Relaxed point defects in Tl4V2O7 (P-3m1)

Each is one defect in a periodic cell, named by the atoms that it adds and removes. Nearby atoms may have rearranged, and its site needn't be the most stable one. Unless it was free, the lattice is the bulk crystal's, which may come from another functional.

One Tl vacancy (O28Tl15V8, atomic moments summing to 0.8 μB), loosely relaxed in r2SCAN:
51
Lattice="-5.9553 0 7.7339 -5.9553 0 -7.7339 0 -10.3148 0" pbc="T T T"
O -5.97 -0.018 -7.713
Tl -5.963 -6.862 -7.042
V -5.998 -0.055 -5.917
O -4.359 -5.945 -5.477
O -7.606 -6.052 -5.35
O -7.366 -0.892 -5.397
O -4.587 -0.817 -5.39
O -6.063 -8.734 -5.326
Tl -5.914 -3.77 -4.409
Tl -8.129 -8.149 -4.185
Tl -8.948 -1.64 -3.376
Tl -2.986 -1.625 -3.343
O -4.54 -9.562 -2.351
O -7.383 -9.495 -2.396
O -8.878 -6.851 -2.407
O -2.934 -6.812 -2.354
O -4.367 -4.364 -2.364
O -7.553 -4.33 -2.415
O -5.965 -1.601 -2.31
V -8.9 -5.192 -1.882
V -5.961 -10.305 -1.814
V -2.979 -5.19 -1.834
Tl -2.956 -8.619 -0.677
Tl -5.951 -3.491 -0.695
Tl -8.965 -8.65 -0.641
O -8.877 -5.198 -0.088
O -5.984 -10.268 -0.02
O -2.994 -5.217 -0.024
Tl -5.983 -6.917 0.6
Tl -8.925 -1.665 0.64
Tl -3.016 -1.721 0.622
V -8.909 -5.146 1.722
V -5.954 -10.303 1.798
V -3.031 -5.193 1.77
O -8.918 -3.529 2.239
O -5.958 -8.687 2.321
O -7.537 -5.958 2.299
O -4.436 -5.951 2.306
O -3.013 -3.58 2.273
O -7.344 -0.815 2.321
O -4.563 -0.824 2.303
Tl -9.279 -8.351 3.316
Tl -6 -3.493 3.284
Tl -5.946 -7.096 4.38
O -4.354 -4.414 5.35
O -7.331 -9.541 5.389
O -4.548 -9.525 5.406
O -7.541 -4.365 5.39
O -5.924 -1.646 5.415
V -5.941 -0.029 5.939
Tl -5.937 -3.494 7.042

One Tl vacancy (O28Tl15V8, charge +1), loosely relaxed in r2SCAN:
51
Lattice="-5.9553 0 7.7339 -5.9553 0 -7.7339 0 -10.3148 0" pbc="T T T"
Tl -5.964 -6.821 -7.113
V -6.03 -0.019 -5.917
O -4.403 -5.958 -5.476
O -7.337 -0.927 -5.408
O -4.609 -0.754 -5.42
O -6.126 -8.662 -5.294
O -7.597 -6.112 -5.277
Tl -5.854 -3.631 -4.396
Tl -7.496 -7.776 -3.898
Tl -9.073 -1.564 -3.386
Tl -2.926 -1.603 -3.312
O -7.401 -9.437 -2.485
O -8.826 -6.864 -2.451
O -4.566 -9.561 -2.356
O -7.559 -4.317 -2.384
O -2.915 -6.805 -2.349
O -4.383 -4.384 -2.308
O -5.968 -1.591 -2.306
V -8.889 -5.178 -1.854
V -5.975 -10.299 -1.832
V -2.981 -5.195 -1.802
Tl -2.981 -8.597 -0.66
Tl -5.946 -3.476 -0.651
Tl -9.029 -8.703 -0.635
O -6.037 -10.248 -0.052
O -8.879 -5.212 -0.072
O -0.074 -10.263 0.034
O -2.97 -5.276 0.023
Tl -6.024 -6.923 0.622
Tl -8.955 -1.71 0.644
Tl -3.022 -1.741 0.608
V -8.944 -5.167 1.745
V -3.043 -5.219 1.805
V -5.986 -0.003 1.772
O -6.032 -8.708 2.312
O -7.588 -5.999 2.331
O -4.478 -5.908 2.321
O -8.95 -3.554 2.275
O -3.01 -3.61 2.272
O -7.355 -0.859 2.297
O -4.577 -0.818 2.258
Tl -9.121 -8.333 3.286
Tl -6.058 -3.562 3.286
Tl -5.872 -7.159 4.398
O -7.382 -9.553 5.371
O -4.604 -9.538 5.404
O -4.341 -4.415 5.384
O -7.56 -4.339 5.428
O -5.976 -1.65 5.444
V -5.997 -0.029 5.949
Tl -5.954 -3.489 7.069
